Relaxed crystal structures

Mn2C (Pnnm), relaxed in PBEsol:
{"group": "Pnnm", "cell": {"a": 4.554, "b": 4.325, "c": 2.775}, "sites": [["Mn", "4g", 0.6398, 0.2379, 0], ["C", "2a", 0, 0, 0]]}

MoMnC (Pmn21), relaxed in r2SCAN:
{"group": "Pmn2_1", "cell": {"a": 2.991, "b": 4.615, "c": 5.046}, "sites": [["Mn", "2a", 0, -0.006, 0.667], ["Mo", "2a", 0, 0.4908, 0.3548], ["C", "2a", 0, 0.7706, 0.0144]]}

WMn3C (Pm-3m), relaxed in r2SCAN:
{"group": "Pm-3m", "cell": {"a": 3.806}, "sites": [["W", "1a", 0, 0, 0], ["C", "1b", 0.5, 0.5, 0.5], ["Mn", "3c", 0, 0.5, 0.5]]}

MoMn4C2 (P21), relaxed in r2SCAN:
{"group": "P2_1", "cell": {"a": 7.584, "b": 4.6, "c": 4.958, "beta": 109.13}, "sites": [["Mn", "2a", 0.0038, 0.259, 0.322], ["Mn", "2a", 0.1993, 0.234, 0.9425], ["Mo", "2a", 0.3988, 0.2489, 0.5421], ["Mn", "2a", 0.6055, 0.2407, 0.148], ["Mn", "2a", 0.8065, 0.25, 0.7374], ["C", "2a", 0.1893, -0.006, 0.5964], ["C", "2a", 0.3914, 0.4937, 0.1764]]}

MoMn4C2 (Cmcm), relaxed in r2SCAN:
{"group": "Cmcm", "cell": {"a": 2.949, "b": 5.029, "c": 22.907}, "sites": [["Mo", "4c", 0, 0.0033, 0.25], ["Mn", "8f", 0, 0.3005, 0.5473], ["Mn", "8f", 0, 0.3359, 0.1433], ["C", "8f", 0, 0.3274, 0.6905]]}
